Relaxed structures: Im-3m Li(100) on I4/mmm Mn2Au(001)

8 cells of Li(100) on 9 of Mn2Au(001), with [011] along [010]; the film is strained by +0.9% and +0.9% in the plane and −1.4% along its normal. The learned potential PET-MAD placed the film on the substrate, for up to three pairs of terminations. DFT then relaxed up to 6 Å on each side of the interface, with the rest of the substrate held and the rest of the film rigid, and the same atoms of each slab alone.

The interface (Au27Li56Mn54), relaxed in r2SCAN+rVV10:
137
Lattice="9.9185 0 0 0 9.9185 0 0 0 35.84" pbc="T T F"
Mn 0 0 6.674
Mn 3.306 0 6.674
Mn 6.612 0 6.674
Mn 0 3.306 6.674
Mn 3.306 3.306 6.674
Mn 6.612 3.306 6.674
Mn 0 6.612 6.674
Mn 3.306 6.612 6.674
Mn 6.612 6.612 6.674
Mn 1.653 1.653 8.049
Mn 4.959 1.653 8.049
Mn 8.265 1.653 8.049
Mn 1.653 4.959 8.049
Mn 4.959 4.959 8.049
Mn 8.265 4.959 8.049
Mn 1.653 8.265 8.049
Mn 4.959 8.265 8.049
Mn 8.265 8.265 8.049
Au 0 0 9.475
Au 3.306 0 9.475
Au 6.612 0 9.475
Au 0 3.306 9.475
Au 3.306 3.306 9.475
Au 6.612 3.306 9.475
Au 0 6.612 9.475
Au 3.306 6.612 9.475
Au 6.612 6.612 9.475
Mn 1.653 1.653 10.901
Mn 4.959 1.653 10.901
Mn 8.265 1.653 10.901
Mn 1.653 4.959 10.901
Mn 4.959 4.959 10.901
Mn 8.265 4.959 10.901
Mn 1.653 8.265 10.901
Mn 4.959 8.265 10.901
Mn 8.265 8.265 10.901
Mn 0 0 12.275
Mn 3.306 0 12.275
Mn 6.612 0 12.275
Mn 0 3.306 12.275
Mn 3.306 3.306 12.275
Mn 6.612 3.306 12.275
Mn 0 6.612 12.275
Mn 3.306 6.612 12.275
Mn 6.612 6.612 12.275
Au 1.651 1.652 13.694
Au 4.959 1.653 13.691
Au 8.268 1.653 13.694
Au 1.651 4.961 13.695
Au 4.96 4.961 13.694
Au 8.266 4.959 13.697
Au 1.653 8.265 13.697
Au 4.959 8.263 13.694
Au 8.267 8.264 13.695
Mn -0.001 3.307 15.126
Mn 3.304 3.308 15.116
Mn 6.614 3.307 15.122
Mn 0 6.613 15.127
Mn 3.305 6.613 15.126
Mn 6.614 6.611 15.126
Mn 0.002 9.917 15.126
Mn 3.305 9.917 15.122
Mn 6.614 9.917 15.116
Mn 1.65 1.651 16.512
Mn 4.958 1.654 16.5
Mn 8.271 1.653 16.513
Mn 1.648 4.964 16.516
Mn 4.962 4.962 16.511
Mn 8.265 4.958 16.532
Mn 1.656 8.265 16.532
Mn 4.959 8.261 16.513
Mn 8.268 8.263 16.516
Au 3.311 0.005 17.917
Au 6.602 0.011 17.893
Au 9.918 0.007 17.934
Au 0.003 3.294 17.933
Au 3.313 3.3 17.895
Au 6.61 3.3 17.917
Au 3.319 6.606 17.933
Au 6.604 6.614 17.934
Au 9.916 6.615 17.935
Li 1.719 1.627 19.221
Li 4.957 1.654 19.202
Li 8.197 1.678 19.23
Li 1.702 4.907 19.175
Li 4.989 4.889 19.222
Li 4.933 8.333 19.232
Li 8.206 8.323 19.178
Li 8.234 4.919 19.304
Li 1.696 8.296 19.301
Li 0.001 6.618 20.62
Li 9.596 0.039 20.682
Li 0.34 3.257 20.689
Li 3.357 6.262 20.686
Li 6.572 6.931 20.683
Li 3.384 0.097 20.763
Li 6.515 3.219 20.765
Li 6.447 0.161 21.682
Li 3.46 3.149 21.68
Li 8.595 2.785 22.648
Li 1.298 5.308 22.642
Li 3.82 7.932 22.642
Li 8.603 7.922 22.641
Li 1.308 0.537 22.655
Li 6.069 5.298 22.654
Li 3.709 0.418 24.162
Li 8.668 0.418 24.162
Li 1.229 2.897 24.162
Li 6.189 2.897 24.162
Li 3.709 5.377 24.162
Li 8.668 5.377 24.162
Li 1.229 7.856 24.162
Li 6.189 7.856 24.162
Li 1.227 0.42 25.824
Li 6.186 0.42 25.824
Li 3.707 2.899 25.824
Li 8.666 2.899 25.824
Li 1.227 5.379 25.824
Li 6.186 5.379 25.824
Li 3.707 7.859 25.824
Li 8.666 7.859 25.824
Li 3.706 0.425 27.468
Li 8.665 0.425 27.468
Li 1.226 2.904 27.468
Li 6.185 2.904 27.468
Li 3.706 5.384 27.468
Li 8.665 5.384 27.468
Li 1.226 7.864 27.468
Li 6.185 7.864 27.468
Li 1.222 0.426 29.291
Li 6.182 0.426 29.291
Li 3.702 2.906 29.291
Li 8.661 2.906 29.291
Li 1.222 5.386 29.291
Li 6.182 5.386 29.291
Li 3.702 7.865 29.291
Li 8.661 7.865 29.291

The strained slab of Im-3m Li(100) alone (Li56), relaxed in r2SCAN+rVV10:
56
Lattice="9.9185 0 0 0 9.9185 0 0 0 24" pbc="T T F"
Li 1.226 0.429 6.825
Li 6.194 0.429 6.81
Li 3.705 2.905 6.819
Li 8.676 2.904 6.823
Li 1.226 5.38 6.819
Li 6.192 5.381 6.816
Li 3.704 7.861 6.807
Li 8.673 7.863 6.821
Li 3.716 0.418 8.643
Li 8.664 0.423 8.648
Li 6.19 2.901 8.646
Li 3.711 5.385 8.644
Li 8.668 5.382 8.647
Li 1.236 7.859 8.646
Li 6.184 7.865 8.64
Li 1.236 2.906 8.653
Li 1.232 0.419 10.307
Li 6.19 0.419 10.315
Li 3.713 2.898 10.31
Li 8.672 2.9 10.31
Li 1.229 5.38 10.314
Li 6.19 5.38 10.311
Li 3.712 7.858 10.317
Li 8.67 7.859 10.308
Li 3.713 0.417 11.992
Li 8.672 0.417 11.992
Li 1.233 2.896 11.992
Li 6.192 2.896 11.992
Li 3.713 5.376 11.992
Li 8.672 5.376 11.992
Li 1.233 7.855 11.992
Li 6.192 7.855 11.992
Li 1.23 0.419 13.655
Li 6.19 0.419 13.655
Li 3.71 2.898 13.655
Li 8.669 2.898 13.655
Li 1.23 5.378 13.655
Li 6.19 5.378 13.655
Li 3.71 7.858 13.655
Li 8.669 7.858 13.655
Li 3.709 0.424 15.299
Li 8.668 0.424 15.299
Li 1.23 2.903 15.299
Li 6.189 2.903 15.299
Li 3.709 5.383 15.299
Li 8.668 5.383 15.299
Li 1.23 7.863 15.299
Li 6.189 7.863 15.299
Li 1.226 0.425 17.122
Li 6.185 0.425 17.122
Li 3.706 2.905 17.122
Li 8.665 2.905 17.122
Li 1.226 5.385 17.122
Li 6.185 5.385 17.122
Li 3.706 7.864 17.122
Li 8.665 7.864 17.122

The interface (Au27Li56Mn54), relaxed in r2SCAN+rVV10:
137
Lattice="9.9185 0 0 0 9.9185 0 0 0 35.84" pbc="T T F"
Au 1.653 1.653 6.567
Au 4.959 1.653 6.567
Au 8.265 1.653 6.567
Au 1.653 4.959 6.567
Au 4.959 4.959 6.567
Au 8.265 4.959 6.567
Au 1.653 8.265 6.567
Au 4.959 8.265 6.567
Au 8.265 8.265 6.567
Mn 0 0 7.993
Mn 3.306 0 7.993
Mn 6.612 0 7.993
Mn 0 3.306 7.993
Mn 3.306 3.306 7.993
Mn 6.612 3.306 7.993
Mn 0 6.612 7.993
Mn 3.306 6.612 7.993
Mn 6.612 6.612 7.993
Mn 1.653 1.653 9.367
Mn 4.959 1.653 9.367
Mn 8.265 1.653 9.367
Mn 1.653 4.959 9.367
Mn 4.959 4.959 9.367
Mn 8.265 4.959 9.367
Mn 1.653 8.265 9.367
Mn 4.959 8.265 9.367
Mn 8.265 8.265 9.367
Au 0 0 10.794
Au 3.306 0 10.794
Au 6.612 0 10.794
Au 0 3.306 10.794
Au 3.306 3.306 10.794
Au 6.612 3.306 10.794
Au 0 6.612 10.794
Au 3.306 6.612 10.794
Au 6.612 6.612 10.794
Mn 1.653 1.653 12.22
Mn 4.959 1.653 12.22
Mn 8.265 1.653 12.22
Mn 1.653 4.959 12.22
Mn 4.959 4.959 12.22
Mn 8.265 4.959 12.22
Mn 1.653 8.265 12.22
Mn 4.959 8.265 12.22
Mn 8.265 8.265 12.22
Mn 6.607 0 13.59
Mn 9.917 0.001 13.586
Mn 0 3.312 13.59
Mn 3.313 3.311 13.591
Mn 6.606 3.312 13.593
Mn 0.001 6.606 13.59
Mn 3.31 6.609 13.592
Mn 6.607 6.606 13.591
Mn 3.313 9.917 13.59
Au 1.658 1.655 14.985
Au 4.96 1.655 15.009
Au 8.26 1.659 14.992
Au 1.658 4.959 15.009
Au 4.957 4.962 15.024
Au 8.264 4.958 15.009
Au 1.654 8.264 14.991
Au 4.961 8.261 15.009
Au 8.263 8.261 14.986
Mn 6.615 0 16.488
Mn 9.913 0.005 16.462
Mn 0.002 3.304 16.488
Mn 3.306 3.3 16.501
Mn 6.611 3.307 16.517
Mn 0.004 6.61 16.489
Mn 3.298 6.622 16.515
Mn 6.618 6.612 16.502
Mn 3.308 9.912 16.488
Mn 1.639 1.624 17.722
Mn 8.275 1.644 17.742
Mn 1.621 8.293 17.741
Mn 8.289 8.28 17.723
Mn 4.955 1.626 17.784
Mn 1.643 4.951 17.785
Mn 4.942 4.971 17.814
Mn 8.292 4.959 17.785
Mn 4.974 8.28 17.785
Li 3.235 3.224 19.342
Li 6.691 6.68 19.342
Li 6.703 0.047 19.418
Li 9.914 0.004 19.397
Li 9.87 3.215 19.413
Li 0.049 6.692 19.423
Li 3.225 9.865 19.416
Li 6.661 3.253 19.472
Li 3.233 6.685 19.466
Li 4.929 4.985 20.953
Li 4.586 1.594 21.11
Li 1.599 4.56 21.108
Li 8.314 5.319 21.106
Li 5.346 8.313 21.105
Li 8.378 1.549 21.243
Li 1.539 8.388 21.25
Li 1.488 1.474 22.269
Li 8.448 8.433 22.257
Li 6.266 1.109 23.12
Li 3.695 3.664 23.105
Li 8.836 3.663 23.122
Li 1.157 6.243 23.113
Li 6.263 6.232 23.1
Li 3.684 8.787 23.119
Li 3.744 1.231 24.654
Li 8.703 1.231 24.654
Li 1.264 3.71 24.654
Li 6.223 3.71 24.654
Li 3.744 6.19 24.654
Li 8.703 6.19 24.654
Li 1.264 8.67 24.654
Li 6.223 8.67 24.654
Li 1.261 1.233 26.316
Li 6.221 1.233 26.316
Li 3.741 3.713 26.316
Li 8.7 3.713 26.316
Li 1.261 6.192 26.316
Li 6.221 6.192 26.316
Li 3.741 8.672 26.316
Li 8.7 8.672 26.316
Li 3.74 1.238 27.96
Li 8.7 1.238 27.96
Li 1.261 3.718 27.96
Li 6.22 3.718 27.96
Li 3.74 6.197 27.96
Li 8.7 6.197 27.96
Li 1.261 8.677 27.96
Li 6.22 8.677 27.96
Li 1.257 1.24 29.784
Li 6.216 1.24 29.784
Li 3.737 3.719 29.784
Li 8.696 3.719 29.784
Li 1.257 6.199 29.784
Li 6.216 6.199 29.784
Li 3.737 8.679 29.784
Li 8.696 8.679 29.784
